Relaxed surfaces of RbV3O8 (P21/m)

Miller indices refer to the conventional cell with roughly a = 5.0 Å, b = 8.4 Å, c = 7.8 Å, beta = 96.1°. A slab's termination, or an adsorbate's site, needn't be the most stable one. Unless it was free, the lattice is the bulk crystal's, which may come from another functional.

A (001) slab (32 O, 4 Rb and 12 V atoms), relaxed in r2SCAN+rVV10:
48
Lattice="4.9749 0 0 0 8.3279 0 0 0 30.3236" pbc="T T F"
Rb 2.981 6.246 8.165
O 0.41 4.74 8.714
O 0.41 7.751 8.714
O 0.243 2.082 9.303
O 2.545 0.806 9.516
O 2.545 3.358 9.516
V 0.877 0.449 9.853
V 0.877 3.715 9.853
V 3.327 2.082 10.695
O 3.626 6.246 10.815
O 4.478 0.724 11.245
O 4.478 3.44 11.245
O 1.333 4.896 11.338
O 1.333 7.595 11.338
O 2.221 2.082 11.836
V 2.466 6.246 11.914
V 4.915 4.608 12.722
V 4.915 7.884 12.722
O 3.247 4.975 13.115
O 3.247 7.517 13.115
O 0.596 6.246 13.284
O 0.458 0.56 13.842
O 0.458 3.603 13.842
Rb 2.83 2.082 14.649
Rb 2.145 6.246 15.675
O 4.517 4.724 16.482
O 4.517 7.767 16.482
O 4.379 2.082 17.039
O 1.728 0.811 17.209
O 1.728 3.353 17.209
V 0.06 0.444 17.601
V 0.06 3.72 17.601
V 2.509 2.082 18.41
O 2.754 6.246 18.487
O 3.642 0.732 18.986
O 3.642 3.431 18.986
O 0.497 4.888 19.079
O 0.497 7.604 19.079
O 1.349 2.082 19.508
V 1.647 6.246 19.629
V 4.098 4.613 20.471
V 4.098 7.879 20.471
O 2.43 4.97 20.808
O 2.43 7.522 20.808
O 4.732 6.246 21.02
O 4.565 0.576 21.61
O 4.565 3.587 21.61
Rb 1.994 2.082 22.159

A (011) slab (32 O, 4 Rb and 12 V atoms), relaxed in r2SCAN+rVV10:
48
Lattice="4.9749 0 0 -0.8364 11.3573 0 0 0 26.1703" pbc="T T F"
O 1.128 3.061 7.794
O 3.297 1.373 7.945
O -0.442 10.302 7.965
Rb 2.919 7.246 8.551
O 3.39 3.958 8.749
O 0.54 5.692 8.675
V 2.411 2.295 8.847
V 0.137 4.123 8.81
V 0.069 10.473 9.446
O 1.732 9.926 9.502
O 1.254 1.035 9.633
O -0.573 8.893 10.219
O 0.63 3.434 10.335
O 3.275 2.234 10.625
O 3.659 11.209 10.659
V -0.089 1.705 10.873
O 1.732 8.11 11.235
V 2.506 9.865 11.225
O -0.441 6.567 11.566
V 0.059 8.077 11.736
O 1.401 10.662 12.049
Rb 2.285 4.866 12.092
O 0.258 1.771 12.432
O 3.658 9.248 12.55
O 0.481 8.216 13.621
O -0.258 4.335 13.738
Rb 2.69 1.241 14.079
O 2.737 6.802 14.121
V 4.08 9.387 14.435
O -0.395 10.897 14.604
V 1.633 7.599 14.945
O 2.406 9.354 14.935
V 0.089 4.401 15.297
O 1.7 3.872 15.545
O 0.479 6.255 15.511
O 4.345 2.673 15.835
O -0.263 8.571 15.951
O 3.721 5.071 16.537
V 4.07 6.99 16.724
O 2.406 7.537 16.668
V 2.564 3.812 17.323
V -0.137 1.983 17.36
O 1.585 2.148 17.421
O 4.435 0.415 17.495
Rb 1.22 10.218 17.62
O 1.678 4.733 18.225
O -0.394 7.162 18.205
O 3.847 3.046 18.376

A (10-1) slab (48 O, 6 Rb and 18 V atoms), relaxed in r2SCAN+rVV10:
72
Lattice="8.3279 0 0 0 8.7615 0 0 0 27.977" pbc="T T F"
O 6.246 6.394 7.577
O 0.735 5.01 7.918
O 3.429 5.01 7.918
Rb 6.246 0.919 8.146
O 0.243 7.704 8.255
O 3.921 7.704 8.255
V 4.616 6.267 8.358
V 7.876 6.267 8.358
O 6.246 3.892 8.801
V 2.082 4.153 8.801
O 0.83 2.687 9.076
O 3.334 2.687 9.076
O 4.998 6.044 10.024
O 7.494 6.044 10.024
V 6.246 4.557 10.244
O 2.082 4.753 10.269
O 4.705 0.921 10.573
O 7.786 0.921 10.573
V 0.461 2.165 10.675
V 3.703 2.165 10.675
O 2.082 1.368 11.008
O 4.877 3.662 11.038
O 7.615 3.662 11.038
Rb 2.082 7.349 11.218
Rb 6.246 7.853 12.302
O 0.738 2.739 12.575
O 3.426 2.739 12.575
O 6.246 5.032 12.577
V 4.604 4.246 12.902
V 7.888 4.246 12.902
O 0.562 5.483 12.97
O 3.602 5.483 12.97
O 6.246 1.89 13.121
V 2.082 1.725 13.328
O 0.812 0.28 13.435
O 3.352 0.28 13.435
O 4.976 3.781 14.542
O 7.516 3.781 14.542
V 6.246 2.337 14.649
O 2.082 2.171 14.856
O 4.726 7.34 15.007
O 7.766 7.34 15.007
V 0.44 8.577 15.075
V 3.724 8.577 15.075
O 4.902 1.323 15.402
O 7.59 1.323 15.402
O 2.082 7.791 15.4
Rb 2.082 4.97 15.675
Rb 6.246 5.474 16.759
O 0.713 0.4 16.939
O 3.451 0.4 16.939
O 6.246 2.693 16.969
V 4.625 1.897 17.302
V 7.867 1.897 17.302
O 0.541 3.141 17.404
O 3.622 3.141 17.404
O 6.246 8.07 17.708
V 2.082 8.266 17.733
O 0.834 6.779 17.953
O 3.33 6.779 17.953
O 4.994 1.374 18.901
O 7.498 1.374 18.901
O 2.082 0.169 19.176
V 6.246 8.67 19.176
V 0.452 6.556 19.619
V 3.712 6.556 19.619
O 4.407 5.119 19.722
O 8.085 5.119 19.722
Rb 2.082 3.143 19.831
O 4.899 7.813 20.059
O 7.593 7.813 20.059
O 2.082 6.429 20.4

A (010) slab (32 O, 4 Rb and 12 V atoms), relaxed in r2SCAN+rVV10:
48
Lattice="4.9749 0 0 -0.8364 7.7224 0 0 0 31.6671" pbc="T T F"
O 4.36 0.548 7.275
V -0.139 1.721 8.244
O 3.799 3.193 8.2
O 1.601 1.794 8.354
O 1.58 4.236 9.43
Rb 1.733 6.929 9.371
V 2.543 2.981 9.483
O 4.333 1.256 9.853
O 1.704 1.86 10.882
O 3.684 3.456 10.919
O -0.47 6.093 10.882
V 0.087 2.139 11.389
V 4.057 5.029 11.981
O 0.494 3.703 12.393
O 2.405 5.418 12.365
O 4.699 1.077 12.522
O -0.255 5.705 13.594
V 1.643 4.307 13.727
O 2.764 3.179 13.785
Rb 2.208 0.358 13.859
O 2.419 5.584 14.898
O 0.486 3.84 15.09
V 4.106 5.253 15.262
O 4.464 1.283 15.496
O -0.325 6.44 16.171
V 0.033 2.469 16.405
O 3.652 3.882 16.577
O 1.72 2.138 16.769
Rb 1.93 7.364 17.808
V 2.495 3.415 17.94
O 1.374 4.544 17.882
O 4.394 2.017 18.073
O -0.561 6.645 19.145
O 1.734 2.305 19.302
O 3.645 4.019 19.274
V 0.082 2.694 19.686
V 4.052 5.584 20.278
O 0.454 4.267 20.748
O 4.609 1.63 20.785
O 2.435 5.863 20.785
O -0.194 6.466 21.814
O 2.559 3.487 22.237
V 1.595 4.741 22.185
Rb 2.406 0.794 22.296
O 2.538 5.928 23.314
V 4.277 6.001 23.424
O 0.34 4.529 23.467
O -0.221 7.174 24.392

A (120) slab (64 O, 8 Rb and 24 V atoms), relaxed in r2SCAN+rVV10 with the first 42 atoms held:
96
Lattice="7.7676 0 0 1.0713 12.9307 0 0 0 29.1935" pbc="T T F"
O 5.907 2.004 12.384
O 1.884 6.344 12.373
V 5.893 6.42 12.462
O 5.287 10.19 12.59
Rb 0.812 3.447 12.823
V 4.786 3.51 12.771
O 7.491 12.33 12.777
V 3.482 12.404 12.867
O 4.365 5.296 13.038
O 4.474 7.635 12.97
V 5.357 0.527 13.142
O 1.348 0.601 13.231
V 4.053 9.421 13.237
Rb 8.027 9.483 13.185
O 3.552 2.741 13.418
V 2.946 6.511 13.546
O 6.955 6.587 13.635
O 2.932 10.927 13.624
O 4.901 12.698 14.151
O 5.907 3.634 14.321
O 2.461 8.106 14.344
O 5.842 1.041 14.85
O 2.397 5.513 14.873
O 4.474 9.38 15.043
O 1.348 2.56 15.559
V 5.357 2.636 15.647
O 6.442 11.151 15.57
O 4.751 6.406 15.776
O 6.955 8.546 15.962
Rb 1.348 12.595 16.009
V 5.322 12.657 15.956
V 2.946 8.621 16.052
O 3.83 1.512 16.224
O 3.938 3.852 16.155
V 5.893 9.674 16.327
V 3.517 5.637 16.423
Rb 7.491 5.7 16.37
O 1.884 9.748 16.416
O 4.088 11.888 16.603
V 2.411 2.727 16.732
O 6.419 2.803 16.82
O 2.397 7.143 16.809
O 6.958 11.129 7.773
O 6.656 8.423 8.322
O 4.766 3.777 8.513
O 4.244 6.923 8.858
V 6.485 10.217 9.019
Rb 1.233 12.73 9.04
O 6.571 5.784 9.234
O 2.519 10.066 9.169
O 2.18 4.197 9.307
O 2.895 1.471 9.379
V 3.433 3.219 9.433
V 5.65 7.5 9.382
Rb 1.481 7.187 9.502
O 4.985 11.515 9.494
O 5.442 0.768 9.705
O 7.193 3.214 9.692
V 6.038 4.279 9.87
O 4.978 9.17 9.959
V 3.997 0.236 10.071
O 7.582 10.407 10.195
V 3.552 10.263 10.362
O 4.297 3.541 10.941
O 6.378 7.402 11.139
O 3.077 11.867 11.165
O 6.319 4.809 11.658
O 2.944 9.29 11.703
O 3.941 0.327 11.856
O 4.362 8.82 17.338
O 1.984 4.338 17.535
O 6.431 12.788 17.49
O 6.298 10.211 18.029
O 1.925 1.745 18.055
O 4.006 5.606 18.253
V 5.823 11.815 18.832
O 1.793 11.671 18.999
V 4.306 8.911 19.123
O 4.397 12.907 19.234
V 2.265 4.868 19.324
O 1.11 5.933 19.501
O 2.862 8.379 19.489
Rb 6.822 1.96 19.691
O 4.39 10.562 19.699
V 2.653 1.647 19.812
V 4.87 5.928 19.761
O 5.409 7.676 19.814
O 6.123 4.95 19.886
O 1.732 3.363 19.96
O 6.856 12.012 20.025
Rb 8.142 9.348 20.153
V 2.89 11.861 20.175
O 4.06 2.224 20.335
O 3.538 5.37 20.681
O 1.647 0.724 20.871
O 2.417 10.949 21.421

A (10-2) slab (64 O, 8 Rb and 24 V atoms), relaxed in r2SCAN+rVV10:
96
Lattice="8.3279 0 0 0 11.9453 0 0 0 27.8483" pbc="T T F"
O 0.735 5.351 7.814
O 3.429 5.351 7.814
O 6.246 6.715 7.949
O 0.845 2.745 8.003
O 3.319 2.745 8.003
O 6.246 4.002 8.2
V 2.082 4.176 8.302
O 4.671 0.492 8.725
O 7.821 0.492 8.725
V 4.62 6.351 8.651
V 7.872 6.351 8.651
Rb 2.082 9.901 8.692
O 0.235 7.767 9.034
O 3.929 7.767 9.034
O 2.082 0.773 9.29
V 0.453 1.64 9.27
V 3.711 1.64 9.27
Rb 6.246 10.037 9.705
V 6.246 4.051 9.77
O 2.082 4.194 9.887
O 4.989 5.537 10.12
O 7.502 5.537 10.12
O 4.879 2.912 10.176
O 7.612 2.912 10.176
O 0.817 10.808 11.174
O 3.347 10.808 11.174
O 0.73 1.465 11.256
O 3.434 1.465 11.256
O 6.246 0.437 11.445
V 2.082 0.272 11.59
Rb 2.082 6.203 11.767
O 4.713 8.65 11.969
O 7.779 8.65 11.969
V 4.606 2.752 12.112
V 7.886 2.752 12.112
O 6.246 3.599 12.13
O 2.082 8.917 12.516
V 0.443 9.771 12.523
V 3.721 9.771 12.523
O 0.563 3.867 12.645
O 3.601 3.867 12.645
Rb 6.246 6.326 12.867
V 6.246 0.327 13.031
O 2.082 0.133 13.176
O 4.897 11.045 13.37
O 7.595 11.045 13.37
O 4.98 1.695 13.457
O 7.511 1.695 13.457
O 0.816 7.013 14.392
O 3.348 7.013 14.392
O 0.733 9.609 14.478
O 3.431 9.609 14.478
O 6.246 8.576 14.673
V 2.082 8.382 14.817
Rb 2.082 2.383 14.982
O 4.727 4.842 15.203
O 7.765 4.842 15.203
V 4.607 10.883 15.326
V 7.885 10.883 15.326
O 6.246 11.737 15.332
O 2.082 5.11 15.718
V 0.442 5.956 15.737
V 3.722 5.956 15.737
O 0.549 0.058 15.88
O 3.615 0.058 15.88
Rb 6.246 2.505 16.082
V 6.246 8.436 16.258
O 2.082 8.272 16.403
O 4.894 7.244 16.592
O 7.598 7.244 16.592
O 4.981 9.846 16.674
O 7.511 9.846 16.674
O 0.825 3.172 17.729
O 3.339 3.172 17.729
O 0.715 5.797 17.673
O 3.449 5.797 17.673
O 6.246 4.515 17.961
V 2.082 4.658 18.078
Rb 2.082 10.617 18.143
V 4.617 7.069 18.578
V 7.875 7.069 18.578
O 6.246 7.936 18.558
O 4.399 0.941 18.814
O 8.093 0.941 18.814
O 0.507 8.217 19.123
O 3.657 8.217 19.123
V 0.456 2.358 19.197
V 3.708 2.358 19.197
Rb 6.246 10.753 19.156
V 6.246 4.532 19.546
O 2.082 4.707 19.649
O 5.009 5.963 19.846
O 7.483 5.963 19.846
O 2.082 1.994 19.899
O 4.899 3.357 20.034
O 7.593 3.357 20.034

A (110) slab (48 O, 6 Rb and 18 V atoms), relaxed in r2SCAN+rVV10 with the first 28 atoms held:
72
Lattice="7.7676 0 0 0.5357 9.6859 0 0 0 29.7692" pbc="T T F"
V 5.357 3.359 12.261
O 3.938 4.674 12.341
O 3.83 2.487 13.175
V 2.411 3.802 13.255
O 6.419 3.902 13.314
V 4.25 0.712 13.51
O 1.925 5.571 13.484
Rb 0.276 0.671 13.58
O 5.907 8.849 13.64
O 3.938 7.003 13.725
O 3.016 0.199 14.374
O 1.861 3.296 14.836
V 5.357 7.703 14.841
O 5.371 1.339 14.933
O 6.419 6.518 14.868
V 2.411 6.618 14.928
O 1.348 7.802 14.901
O 4.216 4.436 15.395
O 3.83 7.317 16.044
O 1.861 5.472 16.129
Rb 6.956 3.964 16.189
V 2.982 3.922 16.259
O 5.842 8.75 16.285
O 0.812 0.733 16.455
V 4.821 0.833 16.514
O 3.402 2.148 16.594
O 3.83 9.647 17.428
V 1.875 1.276 17.508
O 1.46 5.491 8.188
O 4.144 4.832 8.534
V 2.738 5.973 9.019
O 5.7 2.046 9.077
O 2.826 7.725 9.099
O 4.487 9.675 9.353
Rb 0.722 2.974 9.517
V 4.785 3.497 9.488
O 1.421 0.408 10.283
V 5.216 0.675 10.344
O 3.598 2.825 10.349
V 3.121 9.019 10.39
O 6.892 9.26 10.378
O 5.881 4.169 10.693
O 2.367 5.648 10.653
O 4.844 6.884 11.142
O 3.885 0.182 11.744
O 2.51 7.934 11.719
O 5.879 1.729 11.848
Rb 7.555 6.663 11.913
V 3.568 6.471 11.999
O 1.335 3.212 12.237
O 5.897 1.423 17.532
V 4.2 7.849 17.77
O 1.353 2.906 17.921
Rb 7.98 7.657 17.856
O 3.346 4.452 18.025
O 5.258 6.386 18.05
O 2.923 7.437 18.627
O 1.351 0.466 19.077
O 5.4 8.672 19.116
O 3.634 1.81 19.42
V 2.016 3.96 19.425
O 0.876 5.061 19.391
V 4.647 5.301 19.379
O 5.811 4.227 19.486
V 2.447 1.137 20.281
Rb 6.51 1.661 20.252
O 3.281 4.645 20.417
O 1.532 2.589 20.692
O 4.942 6.595 20.67
V 5.029 8.347 20.75
O 3.624 9.488 21.236
O 6.308 8.829 21.581

A (121) slab (64 O, 8 Rb and 24 V atoms), relaxed in r2SCAN+rVV10 with the first 38 atoms held:
96
Lattice="9.6647 0 0 -3.682 11.5134 0 0 0 27.5668" pbc="T T F"
V 4.902 1.385 11.689
O 1.136 4.698 11.877
O 3.602 0.351 12.234
O 1.994 10.177 12.168
V -1.772 7.785 12.302
O 0.17 8.18 12.298
V 0.42 10.017 12.336
V -1.111 4.242 12.355
O -0.861 6.078 12.393
V 1.081 6.474 12.389
O -0.61 2.394 12.458
O 6.98 4.081 12.523
O -1.827 9.56 12.814
V 7.754 1.36 13.003
O 4.664 11.398 13.092
O 5.812 1.374 13.398
O 6.593 7.288 13.361
O 4.31 5.061 13.701
Rb 2.107 2.853 13.81
Rb 3.876 8.661 13.757
O 1.673 6.453 13.866
O -0.61 4.225 14.206
O 0.17 10.14 14.169
O 1.319 0.115 14.475
V -1.772 10.154 14.564
O 7.81 1.953 14.752
O -0.997 7.432 15.044
O 6.593 9.119 15.109
V 5.563 1.497 15.231
V 4.902 5.04 15.178
O 6.844 5.435 15.174
V 7.093 7.272 15.211
O 5.812 3.333 15.269
V 7.754 3.729 15.264
O 2.381 11.163 15.333
O 3.988 1.337 15.398
O 4.846 6.815 15.69
V 1.081 10.128 15.878
O 0.499 10.482 7.97
Rb -1.625 8.285 8.057
O 0.211 3.914 8.34
O 7.541 5.36 8.326
O 5.438 9.622 8.318
O 0.987 7.025 8.377
O 7.027 2.651 8.616
V 8.233 3.995 8.8
O 3.844 7.432 8.758
O 3.201 11.027 9.013
V 4.175 9.263 9.279
V 2.245 7.13 9.373
V 1.192 10.54 9.396
V 7.295 1.147 9.554
O 8.876 1.143 9.581
O 2.371 5.179 9.588
O 2.151 8.976 9.615
O 4.89 0.778 9.969
V 1.139 4.085 10.059
O 1.758 2.643 10.253
O -0.909 4.163 10.499
O -0.091 10.046 10.512
O -2.33 7.761 10.808
O 4.735 9.249 10.797
Rb 5.027 5.611 10.915
Rb -2.661 11.276 10.875
O 6.883 1.432 11.283
O 2.286 7.022 11.28
O 4.332 2.869 11.624
O 1.651 8.645 15.943
O 3.697 4.492 16.287
O -0.9 10.081 16.284
Rb 8.643 0.238 16.692
Rb 0.955 5.903 16.652
O 1.248 2.264 16.77
O 8.313 3.753 16.759
O 6.074 1.467 17.055
O 6.891 7.351 17.068
O 4.224 8.87 17.314
V 4.844 7.429 17.508
O 1.092 10.735 17.598
O 3.832 2.537 17.952
O 3.612 6.334 17.979
O -2.894 10.37 17.986
V -1.312 10.366 18.012
V 4.791 0.974 18.171
V 3.738 4.383 18.194
V 1.808 2.251 18.288
O 2.782 0.486 18.554
O 2.138 4.081 18.809
V -2.25 7.519 18.767
O -1.045 8.862 18.951
O 0.545 1.891 19.249
O 4.996 4.488 19.19
O -1.559 6.154 19.241
O 5.772 7.6 19.227
Rb 7.607 3.228 19.51
O 5.483 1.032 19.596

A (130) slab (80 O, 10 Rb and 30 V atoms), relaxed in r2SCAN+rVV10 with the first 48 atoms held:
120
Lattice="7.7676 0 0 1.607 17.0152 0 0 0 29.2883" pbc="T T F"
V 5.357 0.491 12.457
O 3.468 14.931 12.457
O 1.348 0.548 12.559
O 2.997 12.025 12.636
Rb 0.812 3.42 12.691
V 4.786 3.491 12.651
O 2.932 9.379 12.67
O 1.884 6.35 12.791
V 5.893 6.408 12.893
O 3.552 2.615 13.143
O 4.365 5.196 13.248
O 5.437 16.572 13.306
O 4.474 7.507 13.619
O 5.009 13.146 13.561
O 5.287 10.087 13.724
V 2.946 6.294 13.975
O 6.955 6.352 14.076
O 5.842 0.677 14.231
O 5.907 3.323 14.197
V 4.053 9.211 14.216
Rb 8.027 9.282 14.176
O 7.491 12.154 14.309
V 3.482 12.211 14.41
O 6.978 14.786 14.41
O 2.932 10.618 14.878
V 6.428 13.194 14.878
O 2.419 13.25 14.98
O 2.397 5.066 15.091
O 2.461 7.712 15.057
Rb 1.883 16.123 15.112
V 5.857 16.194 15.072
O 1.348 2.037 15.212
V 5.357 2.095 15.313
O 4.623 15.317 15.564
O 3.83 0.882 15.669
O 4.901 12.259 15.727
O 3.938 3.194 16.04
O 4.474 8.833 15.982
O 4.751 5.774 16.145
V 2.411 1.981 16.396
O 6.419 2.039 16.497
V 3.517 4.898 16.637
Rb 7.491 4.969 16.597
O 6.978 16.025 16.618
O 6.955 7.841 16.729
O 6.914 13.379 16.652
V 2.946 7.898 16.831
O 6.442 10.473 16.831
O 2.631 15.196 8.004
O 3.021 4.6 8.547
O 5.31 15.907 8.546
Rb 0.541 1.587 8.636
O 3.526 1.887 8.79
O 5.702 4.008 8.947
O 5.832 0.491 9.068
V 3.729 15.182 9.15
V 4.267 0.359 9.312
V 4.006 3.595 9.275
O 4.596 7.432 9.251
O 6.832 9.243 9.267
O 7.01 12.026 9.441
O 7.069 6.521 9.616
O 0.479 4.115 9.966
V 6.837 4.91 10.017
Rb 1.824 7.8 10.024
V 5.793 8.124 10.07
O 3.622 13.779 10.166
O 3.322 16.475 10.25
O 2.549 10.657 10.332
V 6.547 10.802 10.378
O 4.953 9.475 10.894
O 3.894 3.816 10.966
O 3.991 0.323 11.076
O 5.056 11.832 11.198
Rb 8.644 13.428 11.402
O 5.929 14.386 11.377
V 3.54 10.611 11.567
O 7.615 10.682 11.589
O 6.309 4.94 11.734
O 6.429 7.585 11.796
V 4.676 13.493 11.763
O 5.85 2.124 11.935
O 8.034 16.466 11.944
V 3.994 16.497 12.012
O 1.877 8.938 17.345
V 5.916 8.907 17.277
O 2.453 6.265 17.353
O 1.874 0.804 17.492
V 5.234 11.911 17.525
O 1.995 3.449 17.554
O 2.295 14.722 17.7
V 6.37 14.793 17.721
O 3.981 11.018 17.911
Rb 1.266 11.977 17.886
O 4.855 13.572 18.09
O 4.312 8.066 18.213
O 4.409 4.573 18.323
O 4.957 15.929 18.394
V 3.363 14.602 18.911
O 6.588 8.93 19.039
O 7.361 14.747 18.956
O 6.289 11.625 19.122
V 2.51 0.265 19.218
Rb 6.48 0.589 19.265
V 1.466 3.479 19.272
O 7.824 4.274 19.323
O 1.235 1.868 19.672
O 2.901 13.378 19.847
O 3.708 0.957 20.037
V 4.297 4.794 20.013
V 4.036 8.03 19.976
O 3.079 16.162 20.021
V 6.181 10.222 20.138
O 2.471 7.898 20.221
O 2.601 4.381 20.341
O 4.778 6.502 20.499
O 5.282 3.789 20.741
Rb 7.763 6.802 20.652
O 4.6 9.497 20.742
O 7.28 10.208 21.284

A (13-1) slab (80 O, 10 Rb and 30 V atoms), relaxed in r2SCAN+rVV10 with the first 48 atoms held:
120
Lattice="8.7615 0 0 1.7117 15.5692 0 0 0 27.4836" pbc="T T F"
V 6.594 1.059 11.61
V 8.579 8.852 11.605
V 8.761 13.533 11.631
O 9.038 7.263 12.17
Rb 7.296 4.738 12.271
O 7.826 1.665 12.416
O 2.627 2.204 12.377
O 1.368 4.533 12.401
O 1.329 9.736 12.432
O 8.31 12.244 12.448
O 7.74 14.89 12.376
O 7.347 9.321 12.497
O 5.476 6.998 12.641
O 4.513 4.075 12.691
O 2.733 6.583 12.706
O 2.694 11.786 12.737
O 4.997 14.653 12.723
O 5.083 1.429 12.762
O 10.196 14.115 12.761
Rb 5.527 11.581 12.867
O 3.785 9.056 12.968
V 4.062 2.786 13.507
V 4.244 7.466 13.534
V 6.229 15.26 13.528
V 2.167 5.148 13.95
V 2.35 9.828 13.977
V 1.894 12.923 13.956
O 2.627 3.558 14.516
Rb 0.884 1.033 14.616
O 3.717 0.828 14.746
O 1.329 11.185 14.721
O 6.688 14.069 14.723
O 0.936 5.616 14.843
O 3.679 6.031 14.778
O 1.899 8.539 14.793
O 3.126 13.53 14.761
O 6.863 0.37 15.036
O 7.826 3.293 14.986
O 5.083 2.878 15.052
O 5.044 8.081 15.083
O 3.785 10.41 15.107
O 7.347 10.948 15.068
O 9.144 13.293 15.108
Rb 7.877 7.876 15.213
O 6.135 5.351 15.313
V 6.594 3.761 15.879
V 8.579 11.555 15.873
V 8.123 14.65 15.852
O 7.258 13.954 7.652
O 7.275 6.628 7.927
O 9.96 11.233 7.895
O 4.82 3.335 7.952
O 9.201 8.63 7.963
O 9.883 14.706 8
O 3.626 5.851 8.073
O 6.293 1.005 8.271
O 7.279 11.008 8.345
Rb 7.757 3.74 8.373
V 8.899 10.273 8.544
V 6.774 12.708 8.723
V 8.491 14.986 8.695
O 3.729 0.783 8.784
V 8.372 7.293 8.88
V 4.777 1.979 9.028
V 4.191 4.75 9.116
O 5.217 12.777 9.076
Rb 4.838 8.226 9.227
O 5.527 5.352 9.823
O 9.145 6.056 9.818
O 7.725 13.395 10.044
O 3.688 3.04 10.104
O 7.596 8.272 10.1
Rb 3.287 15.015 10.117
O 0.962 2.819 10.31
O 9.212 10.27 10.312
O 6.066 2.198 10.435
O 2.743 5.157 10.428
O 2.285 7.831 10.397
O 3.212 10.702 10.363
O 9.083 15.463 10.41
O 1.419 12.759 10.654
V 1.788 6.508 11.124
V 2.187 3.393 11.17
V 1.946 11.164 11.195
V 4.466 1.45 16.288
V 4.224 9.221 16.314
V 4.623 6.106 16.36
O 6.704 15.424 16.83
O 9.107 10.416 17.049
O 3.199 1.912 17.12
O 4.126 4.783 17.086
O 3.668 7.457 17.056
O 7.801 12.72 17.074
O 5.961 2.344 17.171
O 5.45 9.795 17.174
O 7.577 4.342 17.383
O 2.723 9.573 17.38
Rb 4.836 13.168 17.367
O 9.16 14.788 17.44
O 6.028 6.558 17.666
O 0.884 7.262 17.661
Rb 1.573 4.388 18.256
V 2.221 7.864 18.368
O 2.906 15.406 18.407
V 1.634 10.635 18.455
V 6.801 5.321 18.604
O 2.683 11.831 18.7
V 8.393 13.197 18.789
V 10.11 15.475 18.761
V 6.274 2.341 18.94
O 7.894 1.606 19.139
Rb 7.416 8.874 19.111
O 8.88 11.609 19.213
O 2.785 6.762 19.41
O 5.972 3.984 19.52
O 1.592 9.279 19.531
O 7.001 13.477 19.483
O 5.213 1.381 19.588
O 7.898 5.985 19.557
O 9.627 14.229 19.831

A (11-1) slab (48 O, 6 Rb and 18 V atoms), relaxed in r2SCAN+rVV10 with the first 28 atoms held:
72
Lattice="8.7615 0 0 -2.3499 9.4117 0 0 0 27.7419" pbc="T T F"
O 2.733 5.716 11.573
O 6.135 0.976 11.83
O 0.277 8.436 12.032
V 4.7 2.148 12.319
O 3.679 3.695 12.289
O 5.476 8.441 12.572
O 0.936 3.663 12.707
O 2.733 8.114 12.835
O 6.135 3.216 13.009
V 2.167 4.591 13.103
V 4.244 9.292 13.113
Rb -1.465 6.297 13.378
O 1.368 6.184 13.593
O 4.249 1.437 13.67
O 7.394 1.185 14.149
O 4.513 5.931 14.072
Rb 1.465 1.072 14.364
V 6.594 2.778 14.639
V 2.167 7.489 14.629
O 2.627 4.153 14.733
O 3.679 8.667 14.907
O 7.826 3.705 15.034
O 0.936 8.34 15.17
V 4.062 5.22 15.422
O 5.083 3.673 15.453
O 6.135 8.345 15.71
O 2.627 6.393 15.912
O 6.029 1.653 16.169
O 3.394 3.285 7.843
O 1.141 5.633 8.191
O 5.257 1.261 8.555
V 2.472 4.547 8.655
O 2.646 0.897 8.937
O 7.29 5.489 9.005
V 3.988 2.027 9.121
O 3.767 5.58 9.241
V -0.162 6.35 9.303
O -0.678 8.035 9.489
Rb 5.089 8.238 9.641
O 2.001 3.705 9.945
O 4.938 3.342 10.173
O 2.14 7.952 10.199
V 2.221 0.068 10.523
Rb 7.871 3.096 10.604
V 4.266 4.849 10.842
O 0.281 6.051 10.932
O 0.856 0.766 10.967
O 3.679 1.332 11.008
O 5.518 5.719 11.303
V 1.66 7.306 11.579
V 7.102 0.063 16.163
O 3.243 1.65 16.439
O 5.082 6.037 16.734
O -0.281 1.318 16.809
O -0.856 6.603 16.775
V 4.496 2.52 16.9
Rb 0.891 4.273 17.138
V 6.54 7.301 17.219
O 4.272 8.829 17.543
O 3.824 4.027 17.568
O 6.761 3.664 17.797
Rb 1.323 8.543 18.101
O -1.672 8.745 18.253
V 0.162 1.019 18.439
O 4.995 1.789 18.501
V 4.773 5.341 18.621
O 1.471 1.88 18.737
O 6.116 6.472 18.805
V 6.29 2.822 19.087
O 3.504 6.108 19.187
O 7.621 1.736 19.551
O 5.368 4.084 19.899

A (100) slab (48 O, 6 Rb and 18 V atoms), relaxed in r2SCAN+rVV10:
72
Lattice="7.7676 0 0 0 8.3279 0 0 0 31.5229" pbc="T T F"
O 1.156 0.347 8.097
O 1.156 3.817 8.097
O 2.577 6.246 8.065
V 2.34 4.61 8.798
V 2.34 7.882 8.798
O 3.678 0.73 9.106
O 3.678 3.434 9.106
V 3.979 2.082 10.255
O 4.174 6.246 10.314
O 1.713 4.999 10.362
O 1.713 7.493 10.362
Rb 0.077 2.082 10.569
O 5.179 0.834 11.234
O 5.179 3.33 11.234
Rb 6.903 6.246 11.154
O 2.764 2.082 11.28
V 2.898 6.246 11.261
O 3.294 4.875 12.395
O 3.294 7.616 12.395
V 4.752 0.468 12.876
V 4.752 3.696 12.876
O 1.313 6.246 12.975
O 0.732 0.57 13.052
O 0.732 3.594 13.052
O 5.835 4.719 13.445
O 5.835 7.772 13.445
O 5.273 2.082 13.596
V 1.81 4.597 13.658
V 1.81 7.895 13.658
O 3.257 0.742 14.185
O 3.257 3.422 14.185
O 3.658 6.246 15.111
O 1.308 4.969 15.289
O 1.308 7.523 15.289
V 3.703 2.082 15.367
Rb 7.488 2.082 15.571
Rb 6.441 6.246 15.952
O 4.853 0.805 16.234
O 4.853 3.359 16.234
V 2.457 6.246 16.156
O 2.502 2.082 16.412
O 2.904 4.906 17.338
O 2.904 7.586 17.338
V 4.351 0.433 17.865
V 4.351 3.731 17.865
O 0.887 6.246 17.927
O 0.325 0.555 18.078
O 0.325 3.608 18.078
O 4.848 2.082 18.548
O 5.429 4.734 18.471
O 5.429 7.758 18.471
V 1.408 4.632 18.647
V 1.408 7.86 18.647
O 2.866 0.712 19.128
O 2.866 3.452 19.128
O 3.397 6.246 20.243
V 3.263 2.082 20.262
O 0.981 4.998 20.289
O 0.981 7.494 20.289
Rb 7.025 2.082 20.369
Rb 6.083 6.246 20.954
O 4.448 0.835 21.161
O 1.987 2.082 21.209
O 4.448 3.329 21.161
V 2.181 6.246 21.268
O 2.483 4.894 22.417
O 2.483 7.598 22.417
V 3.82 0.446 22.725
V 3.82 3.718 22.725
O 5.005 4.511 23.426
O 5.005 7.981 23.426
O 3.584 2.082 23.458
